Relaxed structures: amorphous Fe51P23Co18B8

A learned potential made each cell by melting and quenching, and DFT then relaxed it at 0 K.

A cell of the glass, with its volume free (B8Co18Fe50P22), relaxed in r2SCAN:
98
Lattice="10.2559 0 0 0 10.2559 0 0 0 10.2559" pbc="T T T"
Fe 8.88 0.016 0.073
Fe 9.998 7.799 0.159
Fe 5.734 7.751 0.401
P 2.127 4.445 0.477
Fe 3.328 6.342 0.458
Fe 0.437 1.894 0.574
B 6.731 9.895 0.552
B 8.637 1.896 0.769
Fe 9.838 4.653 0.809
Fe 2.596 0.594 0.968
Fe 7.113 3.286 1.15
P 4.244 9.16 1.198
Fe 5.126 1.216 1.359
Co 2.114 8.542 1.351
P 0.306 9.896 1.459
Fe 4.303 3.83 1.727
Fe 7.847 8.569 1.723
Fe 1.214 6.253 1.791
Fe 7.466 0.854 2.044
Fe 7.233 5.664 2.002
P 5.003 6.091 1.966
P 9.225 6.64 2.081
Fe 1.522 3.305 2.335
Fe 9.238 2.876 2.484
P 3.287 1.771 2.915
Fe 0.078 8.315 2.984
Fe 1.088 0.885 3.102
Fe 5.76 8.02 3.14
Co 3.132 5.766 3.208
Co 5.831 2.631 3.345
P 2.34 7.835 3.343
Fe 3.718 9.782 3.354
P 5.948 0.375 3.646
P 7.36 4.197 3.704
P 9.186 1.004 3.775
Fe 9.521 4.947 3.786
Co 7.902 9.497 4.046
Fe 5.574 5.506 4.142
Fe 8.04 6.955 4.11
P 1.456 4.614 4.155
Fe 3.63 3.455 4.289
Co 0.476 2.714 4.649
Co 3.877 7.583 4.955
Fe 1.547 9.126 4.998
Fe 2.42 1.096 5.108
Fe 8.442 2.791 5.055
P 9.627 8.441 5.101
Fe 1.274 6.669 5.197
P 3.615 5.453 5.345
Fe 4.754 1.405 5.409
Fe 5.541 9.335 5.373
P 6.308 7.198 5.583
Fe 6.186 3.359 5.682
Co 7.141 0.91 5.852
Fe 9.669 0.367 5.953
Fe 7.68 5.15 6.003
Co 2.051 4.061 6.239
Fe 9.369 6.706 6.479
Fe 7.8 8.787 6.614
P 0.971 2.113 6.694
P 4.255 3.418 6.741
P 2.903 8.522 6.69
Fe 5.301 5.508 6.831
Co 9.645 3.742 6.97
Co 4.045 0.015 7.268
P 0.834 5.511 7.306
Fe 2.913 6.399 7.273
Fe 1.555 10.223 7.334
P 7.927 2.233 7.403
Fe 5.193 8.114 7.421
B 6.081 10.087 7.392
Co 2.933 2.087 7.7
Co 5.644 1.819 7.751
Co 7.054 6.655 7.97
Fe 0.834 7.819 7.977
P 9.457 9.559 8.176
Co 9.916 1.411 8.309
Fe 6.869 4.041 8.338
B 8.849 7.615 8.391
Fe 9.16 5.512 8.62
Co 3.906 4.349 8.746
Fe 1.085 3.522 8.814
P 4.617 6.482 8.843
B 3.037 0.462 8.988
Fe 7.252 8.949 9.026
B 1.6 1.447 9.154
Fe 3.327 8.562 9.181
Co 1.175 5.857 9.434
Fe 8.867 3.181 9.463
Co 5.136 10.195 9.468
Fe 1.08 9.756 9.617
Fe 7.054 1.431 9.684
P 5.33 2.998 9.892
B 1.757 7.604 9.953
Fe 3.121 2.529 10.167
B 7.82 4.842 10.168
Fe 5.828 5.273 10.23
Co 7.939 6.811 10.218

A cell of the glass, with its volume free (B8Co18Fe52P24), relaxed in r2SCAN:
102
Lattice="10.421 0 0 0 10.421 0 0 0 10.421" pbc="T T T"
Fe 8.066 0.705 0.139
Fe 9.056 8.952 0.157
Fe 5.904 7.319 0.325
P 8.491 4.277 0.618
Fe 0.394 4.915 0.669
Co 8.469 6.522 0.651
Fe 0.18 0.731 0.909
P 1.209 2.849 0.929
Co 5.384 0.721 0.987
P 3.526 2.093 1.032
P 3.805 8.172 1.031
P 6.825 2.37 1.103
Fe 2.811 10.404 1.18
Co 6.375 4.983 1.527
Co 0.746 8.912 1.581
Fe 2.337 6.577 1.775
P 0.024 6.907 1.759
Fe 7.001 9.254 1.811
P 8.857 10.253 2.131
Co 2.573 4.007 2.326
P 7.092 7.054 2.302
Fe 5.082 2.838 2.473
Fe 9.441 2.143 2.615
Fe 8.897 5.248 2.647
Fe 4.868 6.952 2.65
Co 1.495 1.683 2.809
Co 8.976 8.123 2.885
B 1.687 10.127 2.953
P 5.767 0.013 3.06
P 4.482 4.863 3.084
Fe 3.711 0.939 3.228
Fe 7.349 3.253 3.216
Fe 3.195 8.752 3.167
Fe 0.709 5.687 3.544
P 1.025 3.538 3.798
Fe 10.214 10.359 3.819
Fe 0.887 8.19 3.874
Fe 6.999 5.547 4.039
Co 6.528 8.147 4.158
Fe 3.001 6.264 4.258
B 5.587 3.713 4.403
B 4.514 7.787 4.466
Fe 7.61 10.237 4.482
Fe 3.377 3.121 4.551
Fe 9.355 3.928 4.571
Fe 5.855 1.655 4.661
B 9.207 8.813 4.85
Fe 2.126 0.116 4.994
P 8.326 1.944 4.953
Fe 4.791 9.848 4.975
Fe 9.17 6.629 5.093
Fe 0.339 1.887 5.155
B 3.857 1.257 5.418
Fe 5.045 5.447 5.464
B 6.919 6.872 5.511
P 1.175 6.745 5.61
Co 7.152 3.736 5.681
Fe 2.915 8.33 5.798
Fe 1.078 4.42 5.864
Fe 0.38 8.826 6.208
Co 5.25 7.7 6.332
Fe 9.147 0.236 6.394
Fe 7.918 8.377 6.448
Fe 4.895 2.862 6.59
P 3.212 4.258 6.599
P 6.345 9.992 6.629
P 9.244 4.75 6.677
Co 2.486 2.134 6.785
P 1.02 0.583 6.943
Fe 7.272 1.68 7.057
Fe 7.274 5.865 7.119
Fe 2.742 6.321 7.187
Fe 3.846 10.245 7.19
Fe 10.03 2.58 7.437
Co 0.095 6.477 7.497
P 6.514 3.75 7.769
B 3.796 8.073 7.835
Fe 4.884 5.421 7.959
P 9.732 8.541 8.156
Fe 1.29 4.045 8.276
Co 1.83 8.387 8.324
P 3.918 2.015 8.514
Fe 5.908 8.051 8.469
Fe 7.835 9.837 8.473
B 8.654 1.328 8.593
Co 10.322 0.157 8.732
Fe 5.767 0.768 8.664
Co 8.158 7.236 8.86
Fe 9.363 4.974 8.972
P 1.679 6.061 9.258
Fe 1.823 1.749 9.351
Fe 7.622 2.886 9.446
Fe 6.933 5.255 9.482
Co 3.613 6.923 9.586
Fe 3.942 9.462 9.558
Fe 9.895 2.634 9.905
Co 0.114 7.286 9.931
P 1.447 9.646 10.034
Co 5.105 3.046 10.217
P 6.34 9.526 10.206
Fe 2.807 4.294 10.291
P 4.845 5.284 10.337

A cell of the glass, with its volume free (B8Co18Fe50P22), relaxed in r2SCAN:
98
Lattice="10.277 0 0 0 10.277 0 0 0 10.277" pbc="T T T"
Fe 7.163 5.377 0.008
Fe 5.98 2.957 0.106
Fe 2.73 5.562 0.178
Fe 0.959 3.53 0.311
P 9.578 4.956 0.405
Fe 0.195 9.587 0.595
P 4.925 4.811 0.745
Fe 3.765 9.35 0.705
Fe 3.43 3.177 0.838
Fe 6.906 7.777 0.93
P 7.69 1.644 0.986
Fe 2.106 1.064 1.429
Fe 6.127 10.249 1.386
B 1.927 9.066 1.64
P 3.261 7.346 1.674
Fe 7.777 3.789 1.815
P 4.381 1.376 1.879
Co 0.923 7.162 1.887
Co 9.132 8.293 1.909
Fe 9.821 2.034 2.048
Co 5.8 6.126 2.272
Fe 8.471 6.111 2.258
P 1.795 3.246 2.375
Fe 8.322 0.086 2.493
Co 5.334 3.409 2.514
Co 0.083 4.573 2.455
Fe 2.801 5.202 2.605
Co 4.867 8.504 2.809
Fe 0.59 9.741 3.087
Fe 7.174 8.398 3.248
Fe 3.014 10.052 3.268
B 8.913 3.788 3.616
Fe 7.475 2.183 3.674
Fe 5.525 0.607 3.777
P 1.048 5.984 3.799
Fe 1.345 1.822 3.933
Fe 2.706 7.504 3.901
Fe 6.925 4.667 4.014
P 4.63 4.972 3.953
P 9.547 1.074 4.202
Fe 9.515 8.046 4.272
P 7.721 6.608 4.426
B 5.892 9.006 4.634
P 3.516 1.406 4.697
Fe 2.852 3.698 4.658
Fe 5.393 6.941 4.726
Fe 9.464 5.328 4.776
Fe 7.709 0.01 4.928
Fe 5.216 2.889 5.001
P 1.335 8.706 5.141
Fe 4.047 9.21 5.439
Co 9.35 2.799 5.544
Co 2.038 0.333 5.837
P 7.343 3.621 5.832
Fe 7.35 8.16 5.94
Co 1.311 6.529 5.957
P 3.504 6.924 5.973
P 1.345 2.501 6.085
B 5.999 9.934 6.067
Fe 9.738 9.712 6.232
Fe 4.769 5.002 6.329
Fe 6.717 1.602 6.471
Fe 7.222 5.779 6.465
P 10.251 4.932 6.772
Fe 2.389 4.424 6.966
Fe 9.393 7.149 7.021
Co 5.157 7.706 7.361
Fe 1.314 8.674 7.507
B 2.906 10.261 7.539
Co 4.89 0.13 7.582
B 1.189 0.736 7.554
P 8.573 2.025 7.629
Fe 7.568 9.752 7.608
Fe 2.949 2.066 7.759
Fe 0.339 3.057 7.974
P 5.152 2.273 8.061
Fe 6.794 3.707 8.09
Fe 3.053 6.494 8.169
P 5.926 5.78 8.279
Fe 8.71 5.156 8.463
Fe 9.793 0.522 8.569
Fe 7.444 7.488 8.663
P 9.579 8.673 8.709
P 3.61 8.782 8.724
Co 4.296 4.268 8.78
Co 0.912 5.555 8.829
Co 6.931 1.17 9.137
B 2.253 3.895 9.079
Co 1.979 0.169 9.337
Fe 5.789 9.22 9.43
B 2.276 2.183 9.684
Fe 8.751 2.988 9.735
Fe 4.237 1.136 9.84
Co 4.973 6.838 9.968
Fe 1.76 7.865 9.982
P 0.302 1.528 10.239
Co 9.393 7.065 10.163
Co 8.101 9.548 10.212

A cell of the glass, with its volume free (B8Co18Fe52P24), relaxed in r2SCAN:
102
Lattice="10.4161 0 0 0 10.4161 0 0 0 10.4161" pbc="T T T"
Fe 1.278 8.131 0.122
Fe 1.594 2.775 0.314
Fe 5.94 6.549 0.31
P 0.024 1.096 0.485
Fe 4.253 2.264 0.673
P 3.458 7.2 0.682
Fe 8.217 5.14 0.874
Fe 2.05 0.153 0.96
Fe 9.437 2.94 1.046
P 4.407 0.045 1.101
Fe 3.598 4.78 1.111
Fe 8.275 7.52 1.242
P 7.938 9.697 1.194
Co 6.398 0.69 1.331
P 10.311 6.552 1.254
Fe 10.084 9.732 1.706
Fe 7.081 3.078 1.805
Fe 5.86 8.556 1.778
Fe 0.712 4.459 1.931
P 5.971 5.054 2.106
B 1.433 8.842 2.062
Co 1.866 6.863 2.182
P 2.607 2.901 2.259
Fe 3.427 8.904 2.49
Fe 0.672 1.723 2.639
Co 4.437 6.602 2.579
B 8.947 4.067 2.662
Co 3.466 0.984 3.001
Fe 4.826 3.252 3.014
Co 9.306 5.939 3.24
Fe 6.934 6.766 3.207
P 6.52 1.614 3.365
Fe 8.134 8.91 3.413
Fe 8.713 2.211 3.481
Fe 2.951 4.801 3.452
Fe 0.15 8.086 3.579
P 9.659 0.096 3.74
Co 1.448 10.102 3.68
Fe 5.832 9.933 3.837
P 1.027 5.824 3.942
P 4.845 7.976 4.23
Fe 10.41 3.807 4.261
Fe 7.577 4.28 4.376
Fe 2.22 2.372 4.63
Co 2.677 7.248 4.578
Fe 5.254 5.733 4.807
P 8.718 7.325 4.939
Co 3.52 9.711 4.892
Fe 4.869 1.624 4.981
Fe 7.789 0.503 5.122
Co 0.102 1.384 5.227
P 4.092 3.812 5.179
B 8.973 2.689 5.41
Co 2.101 4.839 5.658
Fe 6.775 8.189 5.661
P 1.498 8.903 5.695
Fe 0.265 6.749 5.838
Co 9.717 9.273 5.795
Co 4.438 7.763 6.389
B 3.621 0.857 6.483
Co 5.77 3.52 6.477
P 6.712 5.509 6.509
Co 5.361 10.167 6.451
P 6.626 1.509 6.729
Fe 0.324 3.33 6.668
P 1.652 1.199 6.799
Fe 8.271 3.926 6.768
P 2.468 6.959 6.825
Fe 3.192 2.859 6.978
Fe 4.229 5.327 7.131
Fe 8.956 1.529 7.23
Fe 2.939 9.606 7.326
P 9.713 5.443 7.405
Fe 8.583 7.515 7.513
Fe 7.474 9.717 7.6
Fe 1.475 5.341 7.922
Co 0.739 8.174 7.903
P 9.718 9.918 7.955
Fe 6.203 7.023 8.108
P 5.03 8.924 8.217
Co 7.067 2.639 8.517
P 4.921 2.745 8.488
P 1.582 3.236 8.609
Co 0.544 1.23 8.772
Fe 7.494 5.099 8.839
Fe 3.593 6.844 8.89
Fe 3.194 1.268 9.026
B 5.152 5.502 9.082
P 1.772 9.758 9.144
Fe 5.608 0.583 9.182
Fe 9.695 3.729 9.156
Fe 3.507 4.176 9.254
Fe 9.75 6.334 9.503
B 7.759 7.046 9.624
Fe 8.379 0.801 9.795
Fe 9.279 8.714 9.806
Fe 6.728 8.886 9.832
Co 3.771 9.125 9.989
B 7.87 3.322 10.21
Fe 5.852 4.058 10.335
Fe 1.639 5.579 10.287
B 6.603 2.055 10.391
